Relaxed structures from a DFT study of these cases:
- a 2-atom Ru cluster on Si(111), with one CH3 on each top Si atom
- a single Ru adatom on Si(111), with one CH3 on each top Si atom
- a 3-atom Ru cluster on Si(111), with one CH3 on each top Si atom
- a 4-atom Ru cluster on Si(111), with one CH3 on each top Si atom
- a 5-atom Ru cluster on Si(111), with one CH3 on each top Si atom
- a 6-atom Ru cluster on Si(111), with one CH3 on each top Si atom

They can include metastable forms and reference structures, such as a clean host or a free molecule. Learned potentials proposed many of the starting structures, and made any amorphous part.

A slab (C9H36Ru2Si54, net moment 4 μB), relaxed in r2SCAN+rVV10 with the first 27 atoms held:
101
Lattice="11.531 0 0 -5.7655 9.9861 0 0 0 29.4" pbc="T T F"
H 1.919 1.111 2
H 5.762 1.111 2
H 9.606 1.111 2
H -0.003 4.44 2
H 3.841 4.44 2
H 7.684 4.44 2
H -1.925 7.769 2
H 1.919 7.769 2
H 5.762 7.769 2
Si 1.919 1.111 3.496
Si 5.762 1.111 3.496
Si 9.606 1.111 3.496
Si -0.003 4.44 3.496
Si 3.841 4.44 3.496
Si 7.684 4.44 3.496
Si -1.925 7.769 3.496
Si 1.919 7.769 3.496
Si 5.762 7.769 3.496
Si 3.841 0.002 4.28
Si 7.684 0.002 4.28
Si 11.528 0.002 4.28
Si 1.919 3.33 4.28
Si 5.762 3.33 4.28
Si 9.606 3.33 4.28
Si -0.003 6.659 4.28
Si 3.841 6.659 4.28
Si 7.684 6.659 4.28
Si 3.839 0.003 6.631
Si 7.686 0.004 6.627
Si 11.526 0.004 6.63
Si 1.917 3.33 6.631
Si 5.759 3.33 6.631
Si 9.604 3.328 6.63
Si -0.004 6.657 6.63
Si 3.838 6.659 6.631
Si 7.681 6.659 6.631
Si -0.005 2.222 7.417
Si 3.838 2.222 7.415
Si 7.681 2.221 7.413
Si -1.928 5.548 7.409
Si 1.917 5.549 7.415
Si 5.759 5.549 7.413
Si -3.85 8.879 7.41
Si -0.001 8.88 7.401
Si 3.839 8.879 7.411
Si -0.006 2.223 9.77
Si 3.836 2.224 9.768
Si 7.682 2.222 9.765
Si -1.93 5.534 9.761
Si 1.917 5.55 9.768
Si 5.758 5.551 9.764
Si -3.864 8.887 9.763
Si 0.007 8.886 9.751
Si 3.837 8.883 9.761
Si -1.927 7.769 10.488
Si 1.916 1.115 10.563
Si 5.758 1.115 10.553
Si 9.602 1.113 10.557
Si -0.004 4.441 10.562
Si 3.838 4.442 10.559
Si 7.674 4.439 10.558
Si 1.92 7.769 10.553
Si 5.751 7.768 10.553
C -1.825 7.797 12.416
C 1.905 1.113 12.469
C 5.754 1.108 12.461
C 9.596 1.116 12.462
C 3.836 4.439 12.464
C 7.667 4.429 12.46
C -0.013 4.451 12.468
C 1.937 7.774 12.459
C 5.746 7.776 12.454
H -1.201 6.963 12.745
H -1.38 8.759 12.699
H 8.581 1.006 12.848
H 6.651 4.299 12.839
H 2.55 6.958 12.843
H 4.734 7.649 12.844
H -2.88 7.715 12.795
H 2.345 8.709 12.846
H 2.485 0.281 12.879
H 6.351 0.283 12.854
H 10.196 0.295 12.859
H 0.888 1.016 12.852
H 4.738 1.008 12.85
H 2.325 2.039 12.866
H 6.17 2.036 12.857
H 10.003 2.049 12.855
H 0.559 3.612 12.867
H 4.424 3.608 12.856
H 8.277 3.614 12.854
H 2.82 4.342 12.852
H -1.03 4.377 12.859
H 0.429 5.368 12.862
H 4.261 5.363 12.861
H 8.049 5.362 12.884
H 6.362 6.971 12.864
H 0.933 7.652 12.869
H 6.14 8.712 12.853
Ru -2.396 7.954 14.741
Ru -3.884 6.771 15.667

A slab (C9H36Ru2Si54, net moment 4 μB), relaxed in PBEsol with the first 27 atoms held:
101
Lattice="11.531 0 0 -5.7655 9.9861 0 0 0 29.4" pbc="T T F"
H 1.919 1.111 2
H 5.762 1.111 2
H 9.606 1.111 2
H -0.003 4.44 2
H 3.841 4.44 2
H 7.684 4.44 2
H -1.925 7.769 2
H 1.919 7.769 2
H 5.762 7.769 2
Si 1.919 1.111 3.496
Si 5.762 1.111 3.496
Si 9.606 1.111 3.496
Si -0.003 4.44 3.496
Si 3.841 4.44 3.496
Si 7.684 4.44 3.496
Si -1.925 7.769 3.496
Si 1.919 7.769 3.496
Si 5.762 7.769 3.496
Si 3.841 0.002 4.28
Si 7.684 0.002 4.28
Si 11.528 0.002 4.28
Si 1.919 3.33 4.28
Si 5.762 3.33 4.28
Si 9.606 3.33 4.28
Si -0.003 6.659 4.28
Si 3.841 6.659 4.28
Si 7.684 6.659 4.28
Si 7.685 0.003 6.625
Si 11.528 0.001 6.625
Si 1.917 3.331 6.625
Si 5.764 3.33 6.626
Si 9.606 3.33 6.625
Si -0.005 6.662 6.624
Si 3.842 6.661 6.626
Si 7.685 6.658 6.625
Si -1.924 9.983 6.622
Si -0.004 2.22 7.407
Si 3.84 2.217 7.395
Si 7.685 2.221 7.409
Si -1.924 5.549 7.407
Si 5.763 5.549 7.41
Si 1.917 5.553 7.402
Si -3.846 8.877 7.403
Si -0.001 8.88 7.409
Si 3.84 8.88 7.408
Si 3.842 2.2 9.739
Si 1.906 5.562 9.75
Si -3.843 8.876 9.748
Si -0.004 2.22 9.754
Si 7.687 2.222 9.756
Si -1.926 5.551 9.754
Si 5.781 5.56 9.76
Si -0.001 8.877 9.756
Si 3.842 8.88 9.755
Si 1.915 1.107 10.542
Si 5.768 1.111 10.547
Si 9.606 1.112 10.547
Si -0.005 4.437 10.544
Si 3.841 4.435 10.472
Si -1.923 7.769 10.545
Si 5.765 7.78 10.549
Si 7.691 4.436 10.557
Si 1.923 7.776 10.555
C 1.909 1.08 12.447
C 3.765 4.353 12.402
C -1.922 7.769 12.449
C 5.774 7.792 12.449
C 5.752 1.129 12.45
C 9.606 1.115 12.451
C -0.004 4.435 12.451
C 7.717 4.447 12.459
C 1.9 7.803 12.457
H 2.701 4.17 12.661
H 4.113 5.391 12.74
H 2.542 0.264 12.829
H 10.233 0.301 12.848
H 0.888 0.924 12.828
H 4.734 0.965 12.839
H 8.587 0.979 12.845
H 6.116 2.091 12.845
H 9.996 2.068 12.843
H 4.412 3.527 12.753
H 0.591 3.595 12.846
H 8.336 3.623 12.847
H -1.028 4.328 12.843
H 8.139 5.393 12.835
H -1.276 6.968 12.841
H -2.937 7.61 12.845
H 0.882 7.627 12.838
H -1.548 8.727 12.842
H 6.161 8.748 12.835
H 2.235 8.784 12.831
H 6.398 0.334 12.856
H 2.286 2.024 12.871
H 6.711 4.348 12.902
H 0.415 5.372 12.851
H 2.564 7.04 12.905
H 6.402 6.982 12.858
H 4.763 7.645 12.863
Ru 3.824 4.963 14.609
Ru 5.522 5.659 15.609

A slab (C9H36Ru2Si54, net moment 4 μB), relaxed in rev-vdW-DF2 with the first 27 atoms held:
101
Lattice="11.531 0 0 -5.7655 9.9861 0 0 0 29.4" pbc="T T F"
H 1.919 1.111 2
H 5.762 1.111 2
H 9.606 1.111 2
H -0.003 4.44 2
H 3.841 4.44 2
H 7.684 4.44 2
H -1.925 7.769 2
H 1.919 7.769 2
H 5.762 7.769 2
Si 1.919 1.111 3.496
Si 5.762 1.111 3.496
Si 9.606 1.111 3.496
Si -0.003 4.44 3.496
Si 3.841 4.44 3.496
Si 7.684 4.44 3.496
Si -1.925 7.769 3.496
Si 1.919 7.769 3.496
Si 5.762 7.769 3.496
Si 3.841 0.002 4.28
Si 7.684 0.002 4.28
Si 11.528 0.002 4.28
Si 1.919 3.33 4.28
Si 5.762 3.33 4.28
Si 9.606 3.33 4.28
Si -0.003 6.659 4.28
Si 3.841 6.659 4.28
Si 7.684 6.659 4.28
Si 7.684 0.002 6.636
Si 11.528 0.001 6.636
Si 1.917 3.331 6.636
Si 5.764 3.329 6.636
Si 9.606 3.33 6.637
Si -0.005 6.661 6.636
Si 3.841 6.661 6.637
Si 7.685 6.658 6.636
Si -1.925 9.983 6.633
Si -0.004 2.22 7.43
Si 3.84 2.217 7.419
Si 7.685 2.22 7.43
Si -1.924 5.549 7.431
Si 5.763 5.549 7.428
Si 1.917 5.552 7.425
Si -3.847 8.877 7.427
Si -0.002 8.879 7.432
Si 3.84 8.88 7.43
Si -0.004 2.22 9.787
Si 3.842 2.205 9.774
Si 7.686 2.221 9.787
Si -1.925 5.551 9.788
Si 1.907 5.56 9.783
Si 5.78 5.559 9.787
Si -3.844 8.877 9.783
Si -0.003 8.879 9.789
Si 3.842 8.881 9.786
Si 3.843 4.439 10.519
Si 1.916 1.109 10.582
Si 5.766 1.113 10.586
Si 9.606 1.111 10.587
Si -0.005 4.438 10.585
Si 7.69 4.436 10.591
Si -1.924 7.769 10.587
Si 1.921 7.776 10.589
Si 5.764 7.777 10.584
C 1.912 1.085 12.498
C 5.756 1.126 12.5
C 9.606 1.113 12.502
C -0.002 4.437 12.502
C 3.792 4.363 12.458
C 7.698 4.439 12.503
C -1.924 7.766 12.501
C 1.91 7.792 12.501
C 5.765 7.774 12.494
H 2.741 4.186 12.748
H 4.432 3.535 12.802
H 4.153 5.359 12.839
H 2.534 0.264 12.882
H 6.389 0.322 12.903
H 10.219 0.291 12.898
H 0.893 0.943 12.883
H 4.74 0.98 12.894
H 8.587 0.993 12.897
H 2.301 2.023 12.918
H 6.138 2.079 12.895
H 10.01 2.057 12.895
H 0.585 3.595 12.897
H 8.313 3.616 12.894
H -1.024 4.343 12.897
H 6.687 4.326 12.923
H 0.427 5.369 12.9
H 8.108 5.381 12.894
H -1.29 6.958 12.893
H 2.562 7.013 12.927
H 6.386 6.96 12.896
H -2.939 7.62 12.897
H 0.896 7.627 12.891
H 4.752 7.638 12.899
H -1.539 8.716 12.897
H 6.157 8.721 12.891
H 2.266 8.758 12.886
Ru 3.856 4.9 14.853
Ru 5.492 5.585 15.969

A slab (C9H36Ru2Si54, net moment 4 μB), relaxed in PBEsol with the first 27 atoms held:
101
Lattice="11.531 0 0 -5.7655 9.9861 0 0 0 29.4" pbc="T T F"
H 1.919 1.111 2
H 5.762 1.111 2
H 9.606 1.111 2
H -0.003 4.44 2
H 3.841 4.44 2
H 7.684 4.44 2
H -1.925 7.769 2
H 1.919 7.769 2
H 5.762 7.769 2
Si 1.919 1.111 3.496
Si 5.762 1.111 3.496
Si 9.606 1.111 3.496
Si -0.003 4.44 3.496
Si 3.841 4.44 3.496
Si 7.684 4.44 3.496
Si -1.925 7.769 3.496
Si 1.919 7.769 3.496
Si 5.762 7.769 3.496
Si 3.841 0.002 4.28
Si 7.684 0.002 4.28
Si 11.528 0.002 4.28
Si 1.919 3.33 4.28
Si 5.762 3.33 4.28
Si 9.606 3.33 4.28
Si -0.003 6.659 4.28
Si 3.841 6.659 4.28
Si 7.684 6.659 4.28
Si 3.841 0.001 6.625
Si 7.684 0.002 6.625
Si 11.527 0.001 6.625
Si 1.917 3.33 6.625
Si 5.763 3.331 6.625
Si 9.606 3.33 6.625
Si -3.847 6.663 6.624
Si -0.005 6.66 6.625
Si 3.838 6.66 6.625
Si -0.004 2.219 7.406
Si 3.84 2.22 7.403
Si 7.684 2.221 7.406
Si 1.916 5.55 7.404
Si -1.928 5.551 7.403
Si 5.762 5.552 7.401
Si -3.847 8.882 7.41
Si -0.003 8.879 7.409
Si 3.84 8.879 7.407
Si -1.931 5.555 9.748
Si 5.772 5.559 9.747
Si -0.007 2.218 9.752
Si 3.841 2.213 9.751
Si 7.684 2.22 9.753
Si 1.909 5.554 9.751
Si -3.847 8.883 9.759
Si -0.004 8.877 9.757
Si 3.838 8.878 9.754
Si 5.765 1.111 10.545
Si 9.603 1.11 10.546
Si -0.013 4.436 10.532
Si 3.844 4.443 10.503
Si 7.684 4.439 10.542
Si -1.927 7.771 10.547
Si 1.918 7.77 10.549
Si 5.761 7.774 10.545
Si 1.914 1.118 10.551
C 5.771 1.107 12.45
C -0.054 4.448 12.433
C 3.859 4.449 12.424
C 7.676 4.444 12.446
C 1.937 1.115 12.457
C 9.604 1.112 12.45
C -1.921 7.766 12.451
C 1.931 7.763 12.454
C 5.767 7.779 12.45
H 5.128 0.304 12.844
H 8.989 0.287 12.843
H 6.789 0.947 12.838
H 2.959 0.951 12.833
H 10.625 0.995 12.845
H 9.195 2.057 12.842
H -0.69 3.644 12.835
H 3.271 3.571 12.782
H 7.046 3.63 12.839
H 8.692 4.307 12.847
H 4.88 4.374 12.827
H -0.421 5.407 12.828
H 3.404 5.402 12.781
H 7.284 5.397 12.836
H -2.553 6.955 12.845
H -0.903 7.623 12.845
H 2.956 7.645 12.841
H 6.786 7.631 12.84
H -2.307 8.718 12.847
H 5.391 8.738 12.839
H 1.3 0.311 12.859
H 1.574 2.071 12.878
H 5.403 2.064 12.852
H 0.966 4.286 12.864
H 1.323 6.936 12.862
H 5.129 6.978 12.856
H 1.529 8.705 12.858
Ru 2.393 4.522 14.631
Ru 1.546 4.581 16.526

A slab (C9H36Ru2Si54, net moment 4 μB), relaxed in rev-vdW-DF2 with the first 27 atoms held:
101
Lattice="11.531 0 0 -5.7655 9.9861 0 0 0 29.4" pbc="T T F"
H 1.919 1.111 2
H 5.762 1.111 2
H 9.606 1.111 2
H -0.003 4.44 2
H 3.841 4.44 2
H 7.684 4.44 2
H -1.925 7.769 2
H 1.919 7.769 2
H 5.762 7.769 2
Si 1.919 1.111 3.496
Si 5.762 1.111 3.496
Si 9.606 1.111 3.496
Si -0.003 4.44 3.496
Si 3.841 4.44 3.496
Si 7.684 4.44 3.496
Si -1.925 7.769 3.496
Si 1.919 7.769 3.496
Si 5.762 7.769 3.496
Si 3.841 0.002 4.28
Si 7.684 0.002 4.28
Si 11.528 0.002 4.28
Si 1.919 3.33 4.28
Si 5.762 3.33 4.28
Si 9.606 3.33 4.28
Si -0.003 6.659 4.28
Si 3.841 6.659 4.28
Si 7.684 6.659 4.28
Si 3.841 0 6.636
Si 7.684 0.002 6.637
Si 11.528 0.001 6.636
Si 1.918 3.329 6.636
Si 5.764 3.33 6.636
Si 9.606 3.33 6.637
Si -3.846 6.662 6.635
Si -0.004 6.66 6.636
Si 3.84 6.66 6.636
Si -0.003 2.22 7.429
Si 3.841 2.219 7.424
Si 7.685 2.22 7.43
Si 1.918 5.55 7.426
Si -1.926 5.55 7.427
Si 5.764 5.551 7.423
Si -3.847 8.88 7.432
Si -0.002 8.878 7.431
Si 3.84 8.879 7.43
Si -0.006 2.219 9.785
Si 3.841 2.212 9.78
Si 7.685 2.22 9.787
Si -1.928 5.553 9.783
Si 1.912 5.552 9.783
Si 5.772 5.556 9.778
Si -3.846 8.88 9.79
Si -0.003 8.877 9.789
Si 3.839 8.879 9.788
Si 3.846 4.441 10.542
Si 1.917 1.115 10.585
Si 5.765 1.111 10.585
Si 9.605 1.111 10.586
Si -0.009 4.438 10.574
Si 7.686 4.439 10.582
Si -1.925 7.769 10.587
Si 1.919 7.769 10.586
Si 5.762 7.772 10.584
C 1.928 1.116 12.501
C 5.765 1.111 12.499
C 9.606 1.111 12.502
C -0.033 4.44 12.486
C 3.865 4.442 12.47
C 7.678 4.441 12.497
C -1.923 7.766 12.502
C 1.923 7.76 12.501
C 5.761 7.77 12.499
H 3.287 3.569 12.832
H 3.409 5.38 12.838
H 1.297 0.31 12.902
H 5.131 0.305 12.895
H 9.002 0.281 12.897
H 2.946 0.968 12.888
H 6.781 0.964 12.892
H 10.627 1.004 12.898
H 9.19 2.049 12.897
H 1.55 2.067 12.906
H 5.386 2.063 12.897
H -0.658 3.628 12.884
H 7.055 3.626 12.89
H 0.983 4.297 12.903
H 8.694 4.31 12.897
H 4.887 4.372 12.866
H -0.417 5.39 12.885
H 7.283 5.389 12.889
H -2.542 6.947 12.895
H 1.304 6.943 12.9
H 5.127 6.966 12.898
H -0.905 7.637 12.896
H 2.942 7.632 12.894
H 6.777 7.626 12.894
H -2.322 8.71 12.897
H 1.528 8.705 12.902
H 5.379 8.724 12.891
Ru 2.501 4.41 14.969
Ru 1.595 4.387 16.849

A slab (C9H36Ru3Si54, net moment 2 μB), relaxed in r2SCAN+rVV10 with the first 27 atoms held:
102
Lattice="11.531 0 0 -5.7655 9.9861 0 0 0 29.4" pbc="T T F"
H 1.919 1.111 2
H 5.762 1.111 2
H 9.606 1.111 2
H -0.003 4.44 2
H 3.841 4.44 2
H 7.684 4.44 2
H -1.925 7.769 2
H 1.919 7.769 2
H 5.762 7.769 2
Si 1.919 1.111 3.496
Si 5.762 1.111 3.496
Si 9.606 1.111 3.496
Si -0.003 4.44 3.496
Si 3.841 4.44 3.496
Si 7.684 4.44 3.496
Si -1.925 7.769 3.496
Si 1.919 7.769 3.496
Si 5.762 7.769 3.496
Si 3.841 0.002 4.28
Si 7.684 0.002 4.28
Si 11.528 0.002 4.28
Si 1.919 3.33 4.28
Si 5.762 3.33 4.28
Si 9.606 3.33 4.28
Si -0.003 6.659 4.28
Si 3.841 6.659 4.28
Si 7.684 6.659 4.28
Si 3.838 0.006 6.634
Si 7.682 0.005 6.634
Si 11.524 0.005 6.63
Si 1.916 3.332 6.633
Si 5.759 3.332 6.635
Si 9.601 3.33 6.634
Si -0.006 6.66 6.634
Si 3.838 6.661 6.633
Si 7.679 6.66 6.634
Si -0.008 2.223 7.422
Si 3.835 2.225 7.429
Si 7.677 2.224 7.43
Si -1.932 5.552 7.421
Si 1.915 5.552 7.424
Si 5.756 5.552 7.429
Si -3.854 8.883 7.419
Si -0.008 8.882 7.423
Si 3.838 8.882 7.421
Si -0.01 2.222 9.774
Si 3.836 2.229 9.785
Si 7.679 2.225 9.785
Si -1.931 5.54 9.775
Si 1.914 5.555 9.775
Si 5.754 5.553 9.784
Si -3.861 8.89 9.773
Si 0.006 8.89 9.777
Si 3.84 8.887 9.773
Si -1.931 7.774 10.525
Si 1.911 1.122 10.578
Si 5.753 1.119 10.584
Si 9.599 1.117 10.579
Si -0.007 4.44 10.567
Si 3.828 4.449 10.586
Si 7.672 4.446 10.584
Si 1.922 7.775 10.568
Si 5.753 7.773 10.577
C 1.892 1.129 12.484
C 5.74 1.102 12.49
C 9.592 1.114 12.483
C -0.024 4.434 12.465
C 7.668 4.442 12.489
C 3.813 4.453 12.493
C -2.001 7.811 12.457
C 1.93 7.782 12.465
C 5.746 7.772 12.484
H -1.406 6.953 12.836
H -3.048 7.723 12.76
H -1.583 8.768 12.79
H 2.515 0.331 12.892
H 6.336 0.277 12.884
H 10.196 0.295 12.877
H 0.879 0.991 12.867
H 4.723 0.996 12.873
H 8.578 0.996 12.87
H 6.147 2.031 12.893
H 9.995 2.048 12.877
H 2.269 2.076 12.873
H 0.593 3.63 12.87
H 4.397 3.622 12.894
H 8.287 3.635 12.882
H -1.034 4.307 12.859
H 6.656 4.309 12.876
H 2.795 4.366 12.879
H 0.364 5.373 12.87
H 4.236 5.38 12.884
H 8.056 5.381 12.891
H 2.533 6.964 12.865
H 6.351 6.954 12.879
H 0.925 7.659 12.877
H 4.733 7.651 12.872
H 2.333 8.717 12.861
H 6.142 8.71 12.879
Ru -1.585 7.541 14.894
Ru 0.215 6.54 15.502
Ru 2.012 5.556 15.996

A slab (C9H36Ru3Si54, net moment 6 μB), relaxed in r2SCAN+rVV10 with the first 27 atoms held:
102
Lattice="11.531 0 0 -5.7655 9.9861 0 0 0 29.4" pbc="T T F"
H 1.919 1.111 2
H 5.762 1.111 2
H 9.606 1.111 2
H -0.003 4.44 2
H 3.841 4.44 2
H 7.684 4.44 2
H -1.925 7.769 2
H 1.919 7.769 2
H 5.762 7.769 2
Si 1.919 1.111 3.496
Si 5.762 1.111 3.496
Si 9.606 1.111 3.496
Si -0.003 4.44 3.496
Si 3.841 4.44 3.496
Si 7.684 4.44 3.496
Si -1.925 7.769 3.496
Si 1.919 7.769 3.496
Si 5.762 7.769 3.496
Si 3.841 0.002 4.28
Si 7.684 0.002 4.28
Si 11.528 0.002 4.28
Si 1.919 3.33 4.28
Si 5.762 3.33 4.28
Si 9.606 3.33 4.28
Si -0.003 6.659 4.28
Si 3.841 6.659 4.28
Si 7.684 6.659 4.28
Si 3.84 0.003 6.632
Si 7.683 0.002 6.633
Si 11.526 0.004 6.634
Si 1.918 3.333 6.632
Si 5.754 3.329 6.627
Si 9.604 3.333 6.632
Si -0.005 6.661 6.633
Si 3.836 6.663 6.633
Si 7.681 6.66 6.632
Si -0.005 2.226 7.423
Si 3.833 2.221 7.43
Si 7.675 2.226 7.413
Si 5.755 5.548 7.415
Si -1.929 5.553 7.426
Si 1.914 5.553 7.428
Si -3.849 8.881 7.422
Si -0.007 8.881 7.428
Si 3.837 8.882 7.434
Si 0.002 2.236 9.774
Si 3.831 2.222 9.785
Si 7.662 2.235 9.761
Si 5.752 5.54 9.763
Si -1.928 5.558 9.778
Si 1.915 5.558 9.781
Si -3.841 8.887 9.773
Si -0.004 8.883 9.781
Si 3.833 8.883 9.793
Si 9.591 1.141 10.532
Si 5.767 7.761 10.539
Si 1.907 1.113 10.588
Si 5.753 1.115 10.579
Si 3.829 4.443 10.58
Si -0.01 4.452 10.58
Si 7.677 4.45 10.571
Si -1.928 7.775 10.581
Si 1.909 7.774 10.592
C 9.559 1.218 12.445
C 1.907 1.089 12.489
C 5.768 1.115 12.484
C -0.019 4.449 12.486
C 3.82 4.428 12.484
C 7.664 4.452 12.477
C 5.803 7.68 12.45
C -1.927 7.773 12.485
C 1.907 7.763 12.494
H 10.225 0.368 12.782
H 8.531 1.085 12.798
H 9.954 2.179 12.78
H 6.431 6.847 12.773
H 4.774 7.532 12.815
H 2.575 0.312 12.866
H 6.395 0.31 12.872
H 0.914 0.887 12.901
H 4.763 0.978 12.884
H 2.247 2.044 12.895
H 6.154 2.06 12.872
H 0.56 3.611 12.881
H 4.451 3.626 12.871
H 8.258 3.627 12.874
H 2.81 4.272 12.865
H 6.649 4.349 12.864
H -1.036 4.368 12.874
H 0.414 5.37 12.879
H 4.185 5.371 12.895
H 8.085 5.38 12.869
H 2.486 6.924 12.885
H -1.321 6.952 12.872
H -2.936 7.663 12.885
H 0.893 7.679 12.889
H 6.199 8.621 12.858
H -1.515 8.704 12.877
H 2.354 8.671 12.909
Ru 9.916 0.274 14.714
Ru 5.241 8.167 14.995
Ru 4.464 9.195 16.794

A slab (C9H36Ru3Si54, net moment 6 μB), relaxed in r2SCAN+rVV10 with the first 27 atoms held:
102
Lattice="11.531 0 0 -5.7655 9.9861 0 0 0 29.4" pbc="T T F"
H 1.919 1.111 2
H 5.762 1.111 2
H 9.606 1.111 2
H -0.003 4.44 2
H 3.841 4.44 2
H 7.684 4.44 2
H -1.925 7.769 2
H 1.919 7.769 2
H 5.762 7.769 2
Si 1.919 1.111 3.496
Si 5.762 1.111 3.496
Si 9.606 1.111 3.496
Si -0.003 4.44 3.496
Si 3.841 4.44 3.496
Si 7.684 4.44 3.496
Si -1.925 7.769 3.496
Si 1.919 7.769 3.496
Si 5.762 7.769 3.496
Si 3.841 0.002 4.28
Si 7.684 0.002 4.28
Si 11.528 0.002 4.28
Si 1.919 3.33 4.28
Si 5.762 3.33 4.28
Si 9.606 3.33 4.28
Si -0.003 6.659 4.28
Si 3.841 6.659 4.28
Si 7.684 6.659 4.28
Si 3.837 0 6.633
Si 7.679 0.004 6.633
Si 11.524 0.004 6.634
Si 1.917 3.333 6.632
Si 5.765 3.328 6.627
Si 9.603 3.334 6.633
Si -0.007 6.661 6.633
Si 3.836 6.66 6.632
Si 7.682 6.662 6.634
Si -0.009 2.226 7.422
Si 3.841 2.224 7.414
Si 7.683 2.223 7.429
Si 5.757 5.546 7.412
Si -1.93 5.554 7.429
Si 1.913 5.553 7.425
Si -3.854 8.882 7.432
Si -0.009 8.88 7.429
Si 3.833 8.882 7.422
Si -0.015 2.234 9.773
Si 3.851 2.229 9.763
Si 7.686 2.223 9.784
Si 5.758 5.533 9.759
Si -1.931 5.559 9.783
Si 1.911 5.556 9.778
Si -3.851 8.882 9.79
Si -0.012 8.882 9.783
Si 3.823 8.887 9.774
Si 1.918 1.134 10.539
Si 5.739 7.754 10.531
Si 5.761 1.115 10.58
Si 9.606 1.116 10.587
Si 3.829 4.444 10.569
Si 7.68 4.444 10.579
Si -0.013 4.45 10.581
Si -1.933 7.775 10.593
Si 1.906 7.773 10.581
C 5.681 7.686 12.443
C 5.767 1.116 12.483
C 9.613 1.127 12.488
C 1.961 1.202 12.45
C 3.824 4.432 12.476
C -0.023 4.453 12.485
C 7.661 4.455 12.483
C -1.939 7.781 12.495
C 1.902 7.767 12.486
H 2.598 0.386 12.821
H 0.942 1.076 12.848
H 2.367 2.162 12.777
H 6.303 6.857 12.798
H 4.648 7.555 12.774
H 6.094 8.683 12.784
H 6.406 0.319 12.869
H 10.278 0.365 12.905
H 4.766 0.961 12.89
H 8.614 0.951 12.89
H 6.144 2.063 12.873
H 9.957 2.091 12.869
H 0.582 3.639 12.889
H 4.413 3.601 12.866
H 8.281 3.652 12.885
H -1.037 4.335 12.872
H 2.808 4.338 12.863
H 6.649 4.318 12.868
H 0.374 5.391 12.876
H 4.244 5.355 12.877
H 8.045 5.399 12.876
H -1.36 6.948 12.896
H 2.472 6.922 12.878
H -2.953 7.711 12.902
H 0.886 7.689 12.876
H -1.508 8.704 12.888
H 2.343 8.682 12.885
Ru 6.22 8.508 14.725
Ru 1.685 0.541 15.003
Ru -4.652 9.381 16.81

A slab (C9H36Ru3Si54, net moment 6 μB), relaxed in r2SCAN+rVV10 with the first 27 atoms held:
102
Lattice="11.531 0 0 -5.7655 9.9861 0 0 0 29.4" pbc="T T F"
H 1.919 1.111 2
H 5.762 1.111 2
H 9.606 1.111 2
H -0.003 4.44 2
H 3.841 4.44 2
H 7.684 4.44 2
H -1.925 7.769 2
H 1.919 7.769 2
H 5.762 7.769 2
Si 1.919 1.111 3.496
Si 5.762 1.111 3.496
Si 9.606 1.111 3.496
Si -0.003 4.44 3.496
Si 3.841 4.44 3.496
Si 7.684 4.44 3.496
Si -1.925 7.769 3.496
Si 1.919 7.769 3.496
Si 5.762 7.769 3.496
Si 3.841 0.002 4.28
Si 7.684 0.002 4.28
Si 11.528 0.002 4.28
Si 1.919 3.33 4.28
Si 5.762 3.33 4.28
Si 9.606 3.33 4.28
Si -0.003 6.659 4.28
Si 3.841 6.659 4.28
Si 7.684 6.659 4.28
Si 3.842 0.004 6.628
Si 7.686 0.004 6.628
Si 1.919 3.329 6.628
Si 5.763 3.331 6.629
Si 9.604 3.332 6.629
Si -0.002 6.66 6.63
Si 3.843 6.658 6.628
Si 7.686 6.658 6.629
Si 5.756 9.985 6.622
Si -0.005 2.216 7.401
Si 3.842 2.222 7.414
Si 7.684 2.222 7.417
Si 1.921 5.549 7.41
Si 5.765 5.549 7.417
Si -1.922 5.551 7.42
Si -3.851 8.881 7.399
Si 0 8.88 7.411
Si 3.838 8.876 7.416
Si -0.008 2.207 9.746
Si -3.864 8.888 9.743
Si 3.843 2.223 9.763
Si 7.685 2.225 9.768
Si -1.928 5.55 9.775
Si 5.766 5.549 9.767
Si 1.929 5.552 9.758
Si 0.006 8.887 9.76
Si 3.835 8.875 9.767
Si 1.918 1.115 10.547
Si 0.007 4.427 10.516
Si -1.935 7.792 10.509
Si 5.763 1.116 10.559
Si 9.602 1.108 10.557
Si 3.845 4.44 10.559
Si 7.684 4.441 10.572
Si 1.915 7.765 10.564
Si 5.76 7.768 10.555
C 0.046 4.341 12.428
C -1.976 7.874 12.423
C 1.91 1.121 12.455
C 5.759 1.116 12.466
C 9.599 1.092 12.461
C 3.854 4.443 12.464
C 7.697 4.435 12.475
C 1.923 7.745 12.465
C 5.778 7.772 12.461
H 0.678 3.51 12.748
H 10.214 0.276 12.847
H 0.895 1.031 12.845
H 8.587 0.955 12.845
H 2.342 2.044 12.845
H -0.976 4.192 12.803
H 0.448 5.288 12.826
H -1.346 6.987 12.761
H 2.589 6.967 12.842
H -3.009 7.785 12.771
H 6.178 8.711 12.848
H -1.543 8.823 12.751
H 2.494 0.29 12.853
H 6.327 0.272 12.863
H 4.742 1.05 12.857
H 6.205 2.032 12.858
H 9.985 2.026 12.873
H 4.458 3.621 12.852
H 8.265 3.588 12.863
H 2.846 4.338 12.87
H 6.685 4.365 12.878
H 8.158 5.339 12.884
H 4.271 5.373 12.853
H 6.392 6.958 12.851
H 0.931 7.544 12.882
H 4.771 7.65 12.862
H 2.267 8.699 12.87
Ru -1.443 7.055 14.673
Ru -0.313 4.993 14.969
Ru -0.924 6.104 16.784
